Relaxed point defects in Ag2CdGeS4 (Pmn21)

Each is one defect in a periodic cell, named by the atoms that it adds and removes. Nearby atoms may have rearranged, and its site needn't be the most stable one. Unless it was free, the lattice is the bulk crystal's, which may come from another functional.

S in place of one Ag atom (Ag11Cd6Ge6S25, charge +1), loosely relaxed in r2SCAN:
48
Lattice="0 7.0958 -6.656 7.7899 0 -6.656 -7.7899 -7.0958 -6.656" pbc="T T T"
Ag -2.214 -1.245 -16.591
S 3.882 2.186 -14.651
S -0.023 -4.297 -14.231
S 1.856 -1.148 -14.158
S 0.038 2.756 -14.242
S -1.752 -1.052 -14.135
Cd -3.577 -2.659 -13.452
Ge 0.034 -2.24 -13.47
Cd 3.906 4.502 -13.508
Ag -1.987 1.451 -13.413
Ag 1.861 1.274 -13.329
S -6.231 0.715 -12.781
S 0.099 -2.211 -11.229
S 7.639 4.859 -11.144
S -2.121 -5.933 -10.856
S -3.811 -2.688 -10.92
S -1.989 1.161 -10.913
S 5.694 1.186 -10.851
S 3.78 4.384 -10.916
S -5.759 0.962 -10.78
S 2.091 1.184 -10.838
Ge -3.777 2.264 -10.216
Cd 0.043 2.618 -10.223
Ge -3.889 -4.764 -10.119
Cd -0.22 -4.43 -10.126
Ge 3.892 2.306 -10.131
Ag -1.889 -1.239 -9.971
Ag 2.141 -1.216 -10.002
Ag -5.825 -1.588 -9.931
Ag 2.124 6.026 -9.815
S -4.047 -4.846 -7.932
S 3.844 2.225 -7.896
S 0.046 2.775 -7.619
S 1.86 -1.182 -7.512
S 5.988 -1.177 -7.527
S -1.768 -1.149 -7.482
S 1.89 5.925 -7.19
Cd -3.837 -2.568 -6.914
Ge 0.048 -2.255 -6.772
Ag 1.799 1.224 -6.673
Ag -1.85 1.32 -6.702
Ag 5.92 1.283 -6.7
Ge -0.084 4.776 -6.694
S 0.072 -2.15 -4.532
S -3.912 -2.777 -4.339
S 2.075 1.24 -4.19
Ag -2.063 -1.285 -3.391
Cd -0.022 2.54 -3.447

S in place of one Cd atom (Ag12Cd5Ge6S25, charge +2), relaxed in r2SCAN:
48
Lattice="0 7.0958 -6.656 7.7899 0 -6.656 -7.7899 -7.0958 -6.656" pbc="T T T"
S -0.014 -2.209 -17.816
Ag -2.102 -1.23 -16.625
S 3.866 2.231 -14.565
S 0.063 2.838 -14.368
S 0.001 -4.515 -14.263
S 1.824 -1.258 -14.074
S -1.786 -1.233 -14.065
Ge 0.012 -2.422 -13.662
Cd -3.953 -2.605 -13.453
Ag -1.785 1.309 -13.387
Ag 1.853 1.272 -13.369
Cd 3.97 4.526 -13.444
S -2.201 -5.983 -10.857
S -3.857 -2.711 -10.868
S -5.586 1.082 -10.856
S -1.978 1.206 -10.879
S 2.054 1.157 -10.875
S 3.842 4.363 -10.88
S 0.037 -2.532 -10.783
S 5.656 1.134 -10.821
Ge -3.846 2.246 -10.151
Ge -3.935 -4.823 -10.115
Ge 3.869 2.277 -10.117
Cd 0.057 2.571 -10.089
Ag -5.724 -1.236 -9.98
Ag -2.015 -1.188 -10.047
Ag 1.995 5.872 -9.969
S -0.015 -4.308 -9.897
Ag 2.169 -1.231 -9.944
S -3.862 -4.9 -7.876
S 3.85 2.201 -7.881
S 5.993 -1.16 -7.484
S -1.81 -1.123 -7.51
S -0.031 2.748 -7.546
S 1.814 5.916 -7.469
S 1.882 -1.124 -7.449
Cd -3.801 -2.614 -6.825
Ge 0.028 -2.11 -6.768
Ge 0.001 4.828 -6.745
Ag -5.892 -5.837 -6.615
Ag -1.919 1.33 -6.643
Ag 1.798 1.316 -6.623
Ag 5.868 1.285 -6.622
S -0.016 -2.244 -4.563
S -3.908 -2.757 -4.276
S 2.023 1.199 -4.138
Cd -0.081 2.539 -3.593
Ag -2.055 -1.3 -3.313

S in place of one Cd atom (Ag12Cd5Ge6S25, charge +1, atomic moments summing to 0.7 μB), loosely relaxed in r2SCAN:
48
Lattice="0 7.0958 -6.656 7.7899 0 -6.656 -7.7899 -7.0958 -6.656" pbc="T T T"
S 0.003 -2.202 -17.818
Ag -2.052 -1.279 -16.552
S 3.915 2.213 -14.568
S 0.248 2.832 -14.431
S 0.023 -4.499 -14.217
S 1.832 -1.284 -14.049
S -1.749 -1.221 -14.02
Ge 0.03 -2.438 -13.453
Ag -1.626 1.385 -13.468
Cd 3.937 4.522 -13.483
Cd -3.914 -2.568 -13.442
Ag 1.922 1.216 -13.339
S -0.065 -2.393 -11.008
S -2.228 -6.01 -10.857
S -3.898 -2.74 -10.867
S -1.983 1.256 -10.934
S 3.879 4.358 -10.905
S -5.612 1.089 -10.816
S 5.674 1.148 -10.808
S 2.055 1.161 -10.842
Ge -3.867 2.237 -10.167
Ge -3.957 -4.832 -10.098
Ag -2.104 -1.094 -10.057
Ge 3.877 2.283 -10.113
Cd 0.039 2.593 -10.101
S -0.437 -4.19 -9.983
Ag 2.08 -1.269 -9.969
Ag 2.029 5.846 -9.983
Ag -5.708 -1.229 -9.93
S -3.837 -4.934 -7.861
S 3.868 2.231 -7.878
S -1.802 -1.174 -7.525
S 5.995 -1.184 -7.495
S 1.863 -1.121 -7.467
S -0.015 2.729 -7.544
S 1.813 5.899 -7.481
Cd -3.809 -2.633 -6.815
Ge 0.036 -2.197 -6.801
Ge 0.005 4.811 -6.742
Ag -5.874 -5.861 -6.587
Ag -1.89 1.285 -6.64
Ag 1.833 1.308 -6.61
Ag 5.882 1.261 -6.632
S -0.004 -2.23 -4.579
S -3.928 -2.751 -4.259
S 1.996 1.192 -4.115
Cd -0.074 2.575 -3.513
Ag -2.051 -1.302 -3.334

S in place of one Ge atom (Ag12Cd6Ge5S25, charge +2), loosely relaxed in r2SCAN:
48
Lattice="0 7.0958 -6.656 7.7899 0 -6.656 -7.7899 -7.0958 -6.656" pbc="T T T"
S -0.002 -2.219 -17.858
Ag -2.065 -1.322 -16.651
S 3.812 2.183 -14.51
S 0.004 -4.369 -14.219
S -1.791 -1.169 -14.156
S 1.81 -1.155 -14.151
S -0.011 2.881 -14.158
Cd -3.864 -2.562 -13.453
Ge 0.006 -2.289 -13.442
Cd 4.039 4.459 -13.434
Ag -1.885 1.235 -13.309
Ag 1.724 1.244 -13.312
S 0.01 -2.224 -11.197
S -3.84 -2.695 -10.872
S 3.83 4.352 -10.896
S -2.102 -5.956 -10.773
S -5.689 1.17 -10.817
S -2.075 1.189 -10.791
S 2.077 1.157 -10.801
S 5.711 1.189 -10.83
Cd -0.014 -4.588 -10.374
Ge -3.888 -4.774 -10.097
Ge -3.902 2.3 -10.097
Ge 3.895 2.276 -10.088
Cd 0.016 2.514 -10.101
Ag -5.737 -1.269 -10.009
Ag 2.041 5.892 -9.966
Ag -1.957 -1.232 -9.906
Ag 1.996 -1.236 -9.92
S -3.877 -4.84 -7.854
S 3.889 2.207 -7.857
S -0.032 2.712 -7.565
S 5.998 -1.175 -7.516
S 1.818 5.893 -7.492
S -1.702 -1.197 -7.433
S 1.692 -1.248 -7.425
Cd -3.963 -2.572 -6.763
S 0.02 -2.326 -6.752
Ge 0.01 4.796 -6.767
Ag -5.939 -5.85 -6.676
Ag -1.95 1.244 -6.693
Ag 1.858 1.254 -6.681
Ag 5.93 1.276 -6.613
S 0.041 -2.216 -4.666
S -3.896 -2.698 -4.189
S 2.089 1.214 -4.163
Cd -0.002 2.579 -3.482
Ag -1.971 -1.254 -3.351

S in place of one Ge atom (Ag12Cd6Ge5S25, charge +1, atomic moments summing to 0.7 μB), loosely relaxed in r2SCAN:
48
Lattice="0 7.0958 -6.656 7.7899 0 -6.656 -7.7899 -7.0958 -6.656" pbc="T T T"
S -0.017 -2.217 -17.865
S 2.091 1.208 -17.456
Ag -2.061 -1.296 -16.631
S 3.8 2.264 -14.531
S -0.029 -4.378 -14.191
S 1.747 -1.212 -14.179
S -1.846 -1.176 -14.132
S 0.116 2.787 -14.109
Cd -3.889 -2.596 -13.464
Ge -0.042 -2.291 -13.422
Ag -1.898 1.27 -13.353
Cd 4.048 4.509 -13.42
Ag 1.866 1.136 -13.277
S -0.016 -2.207 -11.175
S -3.887 -2.721 -10.906
S 3.855 4.345 -10.872
S -2.081 -5.93 -10.76
S 2.106 1.135 -10.771
S -2.085 1.228 -10.84
S 5.738 1.206 -10.818
Cd -0.006 -4.531 -10.232
Ge -3.894 -4.78 -10.09
Ge -3.894 2.341 -10.111
Ge 3.917 2.267 -10.073
Cd 0.021 2.461 -10.08
Ag -5.746 -1.25 -10.03
Ag -2.01 -1.21 -9.963
Ag 2.03 5.898 -9.976
Ag 2.001 -1.264 -9.89
S -3.908 -4.831 -7.856
S 3.897 2.183 -7.842
S 6.038 -1.197 -7.568
S -2.091 -0.981 -7.562
S -0.012 2.697 -7.544
S 1.833 5.891 -7.487
S 1.845 -1.274 -7.398
Cd -3.933 -2.511 -6.815
S 0.102 -2.377 -6.759
Ge 0.028 4.784 -6.776
Ag -5.938 -5.852 -6.666
Ag 1.867 1.207 -6.673
Ag -1.99 1.308 -6.688
Ag 5.919 1.194 -6.608
S 0.101 -2.328 -4.661
S -3.901 -2.676 -4.228
S 2.076 1.211 -4.15
Cd 0.005 2.597 -3.452
Ag -1.921 -1.265 -3.434

Ag in place of one S atom (Ag13Cd6Ge6S23, charge +1), loosely relaxed in r2SCAN:
48
Lattice="0 7.0958 -6.656 7.7899 0 -6.656 -7.7899 -7.0958 -6.656" pbc="T T T"
Ag -2.022 -1.242 -16.805
S 3.704 2.512 -14.516
S -1.826 -1.318 -14.282
S 1.773 -1.214 -14.293
S 0.096 -4.411 -14.218
Cd -3.945 -2.627 -13.536
Ge 0.013 -2.318 -13.463
Cd 3.879 4.798 -13.389
Ag 2.274 0.97 -13.243
Ag -2.413 0.636 -12.959
S -7.752 -2.247 -11.207
S 0.041 -2.112 -11.24
S -3.792 -2.719 -10.955
S -5.642 1.18 -10.811
S 2.062 1.235 -10.804
S 5.687 1.219 -10.83
S 3.832 4.412 -10.839
S -1.995 -5.87 -10.735
S -2.082 1.24 -10.642
Cd 0.146 -4.471 -10.433
Ge -3.868 -4.769 -10.128
Ag -5.672 -1.283 -10.133
Ge 3.894 2.322 -10.082
Ge -3.905 2.401 -10.072
Cd 0.036 2.668 -10.119
Ag 1.883 5.858 -10.008
Ag -1.987 -1.311 -9.866
Ag 2.085 -1.174 -9.889
S -3.727 -4.769 -7.861
Ag -1.133 -4.459 -7.877
S 3.851 2.154 -7.848
S -0.088 2.741 -7.561
S 6.006 -1.09 -7.482
S 1.814 5.907 -7.498
S 1.712 -1.16 -7.447
S -1.819 -1.038 -7.428
Ge -0.067 -2.441 -6.856
Cd -3.882 -2.374 -6.806
Ge -0.016 4.816 -6.777
Ag -5.808 -5.875 -6.678
Ag 1.726 1.248 -6.671
Ag -2.12 1.405 -6.686
Ag 5.943 1.339 -6.618
S -0.063 -2.207 -4.59
S -3.939 -2.654 -4.262
S 2.13 1.203 -4.148
Cd -0.008 2.536 -3.499
Ag -2.02 -1.213 -3.326

Ag in place of one S atom (Ag13Cd6Ge6S23, charge +3), loosely relaxed in r2SCAN:
48
Lattice="0 7.0958 -6.656 7.7899 0 -6.656 -7.7899 -7.0958 -6.656" pbc="T T T"
S -0.004 -2.252 -17.795
S 2.057 1.201 -17.487
Ag -2.028 -1.267 -16.618
S 3.685 2.217 -14.562
S 0.014 -4.387 -14.268
S -1.766 -1.195 -14.155
S -0.131 2.754 -14.229
S 1.845 -1.184 -14.138
Ge 0.036 -2.315 -13.458
Cd -3.727 -2.629 -13.408
Cd 4.592 4.166 -13.377
Ag -1.879 1.217 -13.28
Ag 1.631 1.246 -13.32
S 0.017 -2.215 -11.213
S -3.944 -2.776 -10.864
S 3.845 4.447 -10.949
S -2.058 -5.952 -10.819
Ag 2.249 -1.16 -10.751
S -2.089 1.124 -10.789
S 5.63 1.205 -10.836
S 2.002 1.269 -10.808
Cd -0.014 -4.522 -10.18
Ge -3.854 -4.857 -10.105
Ge -3.903 2.259 -10.138
Ge 3.836 2.331 -10.121
Cd -0.088 2.545 -10.065
Ag -2.06 -1.353 -9.996
Ag -5.772 -1.211 -9.993
Ag 1.923 5.76 -9.651
S -3.893 -4.953 -7.868
S 3.896 2.194 -7.893
S -1.818 -1.121 -7.526
S 6.113 -1.101 -7.463
S -0.131 2.754 -7.511
S 1.955 5.893 -7.27
Cd -3.882 -2.603 -6.938
Ge -0.139 -2.314 -6.732
Ag -2.092 1.263 -6.67
Ge 0.095 4.832 -6.7
Ag -5.959 -5.777 -6.648
Ag 5.946 1.344 -6.618
Ag 1.886 1.704 -6.527
Ag 1.998 -1.139 -5.751
S -0.133 -2.184 -4.466
S -3.738 -2.77 -4.334
S 2.085 1.092 -4.166
Cd -0.056 2.526 -3.509
Ag -2.125 -1.208 -3.248

Ag in place of one S atom (Ag13Cd6Ge6S23, charge -1), relaxed in r2SCAN:
48
Lattice="0 7.0958 -6.656 7.7899 0 -6.656 -7.7899 -7.0958 -6.656" pbc="T T T"
S 2.097 1.197 -17.468
Ag -2.004 -1.279 -17.02
S -1.813 -1.145 -14.527
S 3.867 2.232 -14.536
S 0.013 -4.337 -14.404
S 1.832 -1.219 -14.331
Cd -3.794 -2.461 -13.703
S -0.06 2.596 -13.738
Cd 3.921 4.543 -13.505
Ge -0.056 -2.245 -13.43
Ag -2.115 1.013 -13.315
Ag 1.922 1.058 -13.265
S -7.599 -2.235 -11.275
S -3.556 -2.696 -11.055
Ag -0.905 -2.447 -11.103
S 3.854 4.293 -10.947
S -1.872 -5.851 -10.806
S 3.799 -2.655 -10.837
S -2.077 1.214 -10.796
S 5.751 1.181 -10.829
S 2.142 0.997 -10.731
Ge -3.703 -4.779 -10.155
Ag -5.428 -1.242 -10.152
Cd 0.132 2.511 -10.25
Ge 3.907 2.226 -10.106
Ge -3.904 2.333 -10.118
Ag 2.187 6.006 -10.015
Ag 1.466 -1.92 -9.919
Cd 0.209 -4.379 -9.677
Ag -2.502 -0.914 -9.475
S -3.899 -4.793 -7.928
S 3.917 2.238 -7.87
S 0.044 2.757 -7.653
S 6.007 -1.161 -7.454
S 1.858 5.99 -7.52
S 1.782 -1.235 -7.446
S -1.808 -1.175 -7.14
Cd -3.985 -2.533 -6.769
Ag 1.841 1.213 -6.771
Ge 0.074 4.829 -6.84
Ag -1.835 1.403 -6.664
Ag -6.014 -5.717 -6.643
Ge 0.036 -2.345 -6.578
Ag 6.023 1.357 -6.65
S 0.083 -2.176 -4.354
S 2.258 1.28 -4.28
Cd 0.092 2.553 -3.578
Ag -2.056 -1.258 -3.307

Ag in place of one S atom (Ag13Cd6Ge6S23, charge -3), relaxed in r2SCAN:
48
Lattice="0 7.0958 -6.656 7.7899 0 -6.656 -7.7899 -7.0958 -6.656" pbc="T T T"
S 0.042 -2.13 -17.874
Ag -2.028 -1.154 -16.558
Cd 0.094 1.952 -16.334
S 3.605 2.426 -14.533
S 0.107 -4.59 -14.368
S 1.784 -1.342 -14.162
S -1.763 -1.438 -14.092
Ag -1.175 2.585 -14.036
Ag 1.284 1.479 -13.901
Cd -3.925 -2.678 -13.358
Ge 0.075 -2.583 -13.428
Cd 3.793 4.73 -13.402
Ag -0.893 0.213 -12.478
S 1.19 1.032 -11.368
S 0.014 -2.848 -11.23
S -2.113 -5.953 -10.95
S -5.583 1.135 -10.981
S 3.63 -2.496 -10.887
S 5.775 1.298 -10.914
S 4.017 4.428 -10.909
S -3.718 -2.607 -10.815
S -2.133 1.593 -10.752
Ge 3.67 2.162 -10.254
Cd 0.014 2.921 -10.174
Ge -3.764 -4.723 -10.118
Ge -4.029 2.496 -10.119
Ag -1.544 -1.27 -9.956
Ag -5.677 -1.228 -9.985
Ag 1.517 -1.081 -9.993
Ag 2.282 5.945 -9.998
S -3.632 -4.762 -7.869
S 3.897 2.25 -7.859
S 5.987 -1.186 -7.553
S 0.031 2.775 -7.572
S 1.653 -1.16 -7.49
S -1.863 -0.872 -7.512
S 1.879 5.897 -7.479
Ag -5.699 -5.815 -6.793
Cd -3.786 -2.387 -6.8
Ag 5.901 1.246 -6.775
Ge 0.016 4.85 -6.796
Ag 1.896 1.238 -6.679
Ag -2.067 1.568 -6.749
Ge -0.201 -2.301 -6.614
S 0.048 -1.81 -4.363
S 2.184 1.322 -4.132
Cd 0.002 2.603 -3.622
Ag -2.218 -1.108 -3.456

Ag in place of one S atom (Ag13Cd6Ge6S23, charge +2, atomic moments summing to 0.7 μB), loosely relaxed in r2SCAN:
48
Lattice="0 7.0958 -6.656 7.7899 0 -6.656 -7.7899 -7.0958 -6.656" pbc="T T T"
S 0.022 -2.255 -17.796
S 2.055 1.182 -17.506
Ag -2 -1.259 -16.617
S 3.662 2.187 -14.551
S 0.013 -4.386 -14.268
S -0.081 2.799 -14.225
S -1.759 -1.18 -14.142
S 1.867 -1.205 -14.093
Cd -3.747 -2.584 -13.412
Ge 0.038 -2.318 -13.443
Cd 4.557 4.159 -13.389
Ag 1.599 1.21 -13.291
Ag -1.835 1.251 -13.288
S 0.002 -2.247 -11.2
S -3.959 -2.788 -10.869
S 3.847 4.454 -10.933
S -2.049 -5.946 -10.814
S -2.117 1.098 -10.79
S 5.63 1.222 -10.84
S 1.999 1.263 -10.768
Ag 2.203 -1.157 -10.609
Ge -3.856 -4.864 -10.103
Cd 0.008 -4.544 -10.127
Ge -3.918 2.244 -10.126
Ge 3.838 2.348 -10.115
Cd -0.123 2.536 -10.075
Ag -2.073 -1.36 -9.982
Ag -5.746 -1.199 -9.947
Ag 1.734 5.673 -9.77
S -3.887 -4.938 -7.874
S 3.882 2.222 -7.886
S -1.783 -1.16 -7.516
S -0.184 2.765 -7.504
S 6.075 -1.091 -7.433
S 1.922 5.888 -7.368
Cd -3.82 -2.598 -6.876
Ge 0.068 -2.209 -6.782
Ag -5.949 -5.81 -6.68
Ag -2.106 1.195 -6.688
Ge 0.076 4.848 -6.703
Ag 5.928 1.366 -6.618
Ag 1.86 1.714 -6.567
Ag 2.174 -1.02 -5.926
S -0.19 -2.246 -4.491
S -3.777 -2.774 -4.268
S 2.099 1.077 -4.185
Cd -0.023 2.507 -3.514
Ag -2.122 -1.167 -3.244

Ag in place of one S atom (Ag13Cd6Ge6S23, charge -2, atomic moments summing to 0.7 μB), relaxed in r2SCAN:
48
Lattice="0 7.0958 -6.656 7.7899 0 -6.656 -7.7899 -7.0958 -6.656" pbc="T T T"
S 0 -2.169 -17.87
Ag -2.119 -1.236 -16.604
S 3.644 2.406 -14.535
S 0.103 -4.583 -14.314
S 1.789 -1.315 -14.159
S -1.759 -1.407 -14.123
Ag 1.316 1.617 -13.934
Ge 0.07 -2.552 -13.435
Cd 3.818 4.715 -13.404
Cd -3.917 -2.646 -13.346
Ag -0.778 0.266 -12.587
S 1.28 1.113 -11.423
S -0.026 -2.666 -11.203
S 3.677 -2.561 -10.894
S -5.631 1.114 -10.904
S 5.754 1.26 -10.883
S 3.929 4.356 -10.908
S -2.071 -5.959 -10.843
S -3.726 -2.634 -10.796
S -2.131 1.502 -10.768
Ge 3.669 2.113 -10.178
Cd 0.004 2.881 -10.16
Ge -3.784 -4.74 -10.09
Ge -4.014 2.448 -10.114
Ag -5.719 -1.316 -9.988
Ag -1.663 -1.015 -10.045
Ag 1.627 -0.99 -10.033
Ag 2.212 5.926 -10.012
Cd 0.102 -4.915 -9.791
S -3.66 -4.816 -7.837
S 3.948 2.256 -7.807
S 0.007 2.743 -7.578
S 5.991 -1.187 -7.543
S 1.708 -1.121 -7.531
S -1.843 -0.952 -7.512
S 1.861 5.88 -7.484
Ag -1.211 -4.472 -7.411
Cd -3.812 -2.427 -6.809
Ge 0.006 4.821 -6.791
Ag -5.744 -5.855 -6.723
Ge -0.113 -2.289 -6.719
Ag 5.922 1.222 -6.673
Ag 1.921 1.284 -6.669
Ag -2.05 1.49 -6.713
S 0.018 -1.892 -4.461
S 2.173 1.295 -4.12
Cd -0.015 2.577 -3.579
Ag -2.185 -1.14 -3.425

Ag in place of one Cd atom (Ag13Cd5Ge6S24, charge -1), relaxed in r2SCAN:
48
Lattice="0 7.0958 -6.656 7.7899 0 -6.656 -7.7899 -7.0958 -6.656" pbc="T T T"
S 2.094 1.199 -17.464
Ag -2.017 -1.23 -16.644
S 3.878 2.227 -14.524
S -0.012 -4.358 -14.234
S -0.02 2.72 -14.239
S -1.794 -1.177 -14.146
S 1.832 -1.192 -14.142
Cd 3.916 4.53 -13.488
Cd -3.851 -2.552 -13.448
Ge 0.018 -2.283 -13.394
Ag -1.881 1.277 -13.294
Ag 1.792 1.26 -13.32
S 0.022 -2.261 -11.201
S -7.773 -2.233 -11.199
S -3.914 -2.734 -10.889
S 3.908 4.366 -10.909
S -2.094 -5.919 -10.799
S -2.064 1.158 -10.79
S 2.096 1.178 -10.809
S 5.71 1.181 -10.804
Cd -0.003 2.555 -10.168
Ge -3.881 -4.82 -10.111
Ag -0.006 -4.562 -10.146
Ge -3.898 2.272 -10.114
Ge 3.897 2.297 -10.101
Ag -1.985 -1.312 -9.981
Ag 2.028 -1.266 -9.992
Ag -5.732 -1.191 -9.993
Ag 2.081 5.875 -9.979
S -3.923 -4.875 -7.872
S 3.875 2.239 -7.868
S -0.009 2.722 -7.582
S -1.79 -1.193 -7.472
S 1.817 -1.209 -7.475
S 5.998 -1.172 -7.472
S 1.828 5.9 -7.473
Cd -3.874 -2.569 -6.82
Ge 0.01 -2.344 -6.758
Ge 0.015 4.795 -6.772
Ag 1.82 1.231 -6.667
Ag -1.891 1.253 -6.658
Ag -5.967 -5.829 -6.63
Ag 5.895 1.301 -6.612
S 0.031 -2.222 -4.518
S -3.875 -2.737 -4.244
S 2.064 1.195 -4.16
Cd -0.001 2.571 -3.47
Ag -2.02 -1.267 -3.312

Cd in place of one S atom (Ag12Cd7Ge6S23, charge +2), relaxed in r2SCAN:
48
Lattice="0 7.0958 -6.656 7.7899 0 -6.656 -7.7899 -7.0958 -6.656" pbc="T T T"
Ag -2.069 -1.37 -16.723
S 3.68 2.45 -14.541
S 1.836 -1.262 -14.288
S 0.057 -4.395 -14.213
S -1.773 -1.247 -14.236
Cd 0.06 2.296 -14.091
Cd -3.884 -2.601 -13.481
Ge 0.04 -2.302 -13.459
Cd 3.946 4.716 -13.387
Ag 2.353 0.858 -13.165
Ag -2.238 0.904 -13.15
S -7.773 -2.237 -11.19
S 0.041 -2.184 -11.222
S -3.753 -2.733 -10.912
S 3.833 -2.665 -10.912
S 3.781 4.384 -10.859
S -2.09 -6.006 -10.776
Cd -0.018 -4.621 -10.777
S -5.676 1.144 -10.809
S 2.032 1.228 -10.77
S 5.676 1.203 -10.826
S -2.074 1.257 -10.733
Ge -3.868 -4.792 -10.116
Ag -5.663 -1.318 -10.142
Ge 3.888 2.314 -10.077
Ge -3.931 2.374 -10.115
Cd 0.006 2.673 -10.058
Ag -1.964 -1.211 -9.92
Ag 2.028 -1.187 -9.894
Ag 2.007 5.962 -9.928
S -3.808 -4.833 -7.862
S 3.887 2.194 -7.847
S 6.022 -1.123 -7.479
S -0.104 2.698 -7.518
S -1.8 -1.121 -7.439
S 1.79 -1.126 -7.423
S 1.831 5.879 -7.447
Cd -3.841 -2.535 -6.807
Ge -0.003 4.793 -6.759
Ag -5.847 -5.861 -6.68
Ge -0.004 -2.21 -6.677
Ag 1.819 1.32 -6.671
Ag -2.16 1.391 -6.66
Ag 5.961 1.31 -6.619
S -0.022 -2.132 -4.456
S 2.099 1.23 -4.16
Cd -0.019 2.554 -3.497
Ag -2.095 -1.22 -3.299

Cd in place of one S atom (Ag12Cd7Ge6S23, charge -2), loosely relaxed in r2SCAN:
48
Lattice="0 7.0958 -6.656 7.7899 0 -6.656 -7.7899 -7.0958 -6.656" pbc="T T T"
S -0.025 -2.103 -17.8
S 1.996 1.197 -17.327
Ag -2.168 -1.335 -16.651
S 3.991 2.408 -14.535
S 0.062 -4.282 -14.195
S -1.837 -1.162 -14.114
S 1.744 -1.103 -14.111
S -0.109 2.7 -14.075
Cd -3.983 -2.381 -13.386
Ge -0.028 -2.224 -13.361
Ag 1.928 1.398 -13.423
Ag -2.023 1.276 -13.311
S 3.835 4.43 -11.193
S 0.231 -2.173 -11.122
S 2.255 1.179 -10.93
S -0.086 4.623 -10.939
S -3.831 -2.712 -10.803
S -2.197 0.923 -10.833
S 5.775 1.287 -10.802
S -2.075 -5.887 -10.713
Ge 3.943 2.464 -10.217
Ge -3.926 -4.815 -10.075
Ag 2.787 -1.151 -10.094
Ge -3.878 2.185 -10.083
Cd -0.037 2.253 -10.144
Cd -0.054 -4.433 -9.957
Ag -5.757 -1.293 -9.97
Ag 2.072 5.725 -9.923
Ag -1.787 -1.441 -9.779
S 4.144 2.493 -7.969
S -4.104 -5.05 -7.869
Cd 1.486 -0.668 -7.796
S 0.141 1.409 -7.825
Cd 3.797 -2.117 -7.6
S 1.743 5.917 -7.452
S 6.046 -0.999 -7.354
S -2.166 -1.406 -7.341
Cd -4.197 -2.756 -6.883
Ge -0.105 4.501 -6.83
Ge -0.154 -2.256 -6.561
Ag -2.039 1.083 -6.617
Ag 2.21 1.897 -6.579
Ag -6.187 -5.967 -6.482
Ag 6.052 1.363 -6.527
S -3.622 -2.939 -4.4
S 2.063 1.217 -4.222
Cd 0.022 2.727 -3.484
Ag -1.927 -1.118 -3.176

Cd in place of one S atom (Ag12Cd7Ge6S23, charge -4), loosely relaxed in r2SCAN:
48
Lattice="0 7.0958 -6.656 7.7899 0 -6.656 -7.7899 -7.0958 -6.656" pbc="T T T"
S 1.9 1.544 -17.427
Ag -1.682 -0.903 -17.066
S 1.802 -1.236 -14.597
S -1.815 -1.263 -14.536
S 3.75 2.339 -14.536
S 0.025 -4.386 -14.387
S -0.089 2.608 -13.903
Cd -3.767 -2.609 -13.632
Ge 0.022 -2.267 -13.569
Ag -2.087 0.996 -13.346
Ag 1.941 1.038 -13.348
Cd 3.998 4.503 -13.33
S -7.56 -2.276 -11.359
Cd -0.059 -1.434 -11.147
S -3.887 -2.733 -10.987
S 3.621 -2.416 -10.893
S -1.936 0.339 -10.926
S 1.676 0.471 -10.914
S 5.852 1.242 -10.854
S -0.091 4.552 -10.864
S 4.211 4.631 -10.849
S -1.863 -5.569 -10.747
Ag -5.513 -0.867 -10.419
Cd -0.161 2.052 -10.328
Ge 3.767 2.305 -10.28
Ge -3.723 2.395 -10.3
Ge -3.839 -4.776 -10.098
Ag 2.09 5.692 -10.079
Cd 0.057 -3.861 -9.821
Ag -2.151 -1.8 -9.428
Ag 1.922 -1.616 -9.305
S -3.928 -4.773 -7.844
S 3.967 2.16 -7.85
S -0.002 2.694 -7.7
S 1.879 5.915 -7.56
S 6.034 -1.161 -7.532
S -1.817 -1.186 -7.094
S 1.742 -1.221 -6.942
Ge 0.058 4.776 -6.919
Cd -4.093 -2.422 -6.754
Ag 1.886 1.387 -6.676
Ag -2.034 1.482 -6.671
Ag -6.012 -5.819 -6.576
Ag 5.996 1.289 -6.599
Ge -0.071 -2.442 -6.425
S 2.196 1.145 -4.163
Cd 0.088 2.55 -3.588
Ag -2.171 -1.149 -3.421

Cd in place of one S atom (Ag12Cd7Ge6S23, charge +1, atomic moments summing to 0.6 μB), relaxed in r2SCAN:
48
Lattice="0 7.0958 -6.656 7.7899 0 -6.656 -7.7899 -7.0958 -6.656" pbc="T T T"
S 0.011 -2.218 -17.846
Ag -2.06 -1.341 -16.673
S 3.717 2.432 -14.554
Cd 0.086 2.313 -14.276
S 0.041 -4.423 -14.232
S -1.775 -1.283 -14.188
S 1.836 -1.299 -14.237
Cd -3.894 -2.596 -13.447
Ge 0.04 -2.356 -13.421
Cd 3.894 4.727 -13.427
Ag -2.18 0.932 -13.164
Ag 2.333 0.884 -13.181
S 0.057 -2.308 -11.189
S -2.149 -6.024 -10.87
S -3.763 -2.715 -10.887
S -5.594 1.106 -10.892
S 3.807 4.396 -10.884
S 2.012 1.244 -10.78
S 5.657 1.214 -10.812
S -2.023 1.269 -10.739
Cd 0.004 -4.744 -10.506
Ge -3.864 -4.79 -10.122
Ag -5.684 -1.306 -10.082
Ge 3.864 2.332 -10.088
Ge -3.902 2.355 -10.13
Cd 0.013 2.756 -10.08
Ag -1.902 -1.218 -9.931
Ag 2.014 -1.187 -9.89
Ag 2.047 5.96 -9.93
S -3.779 -4.836 -7.873
S 3.838 2.221 -7.863
S 6.003 -1.129 -7.474
S -0.11 2.722 -7.528
S -1.798 -1.094 -7.439
S 1.776 -1.089 -7.413
S 1.83 5.885 -7.443
Cd -3.801 -2.528 -6.819
Ge -0.009 4.807 -6.761
Ag -5.855 -5.842 -6.734
Ge -0.009 -2.268 -6.662
Ag 5.91 1.312 -6.695
Ag -2.128 1.354 -6.654
Ag 1.777 1.334 -6.636
S -0.028 -2.042 -4.418
S -3.968 -2.68 -4.266
S 2.084 1.249 -4.137
Cd -0.038 2.573 -3.503
Ag -2.141 -1.218 -3.293
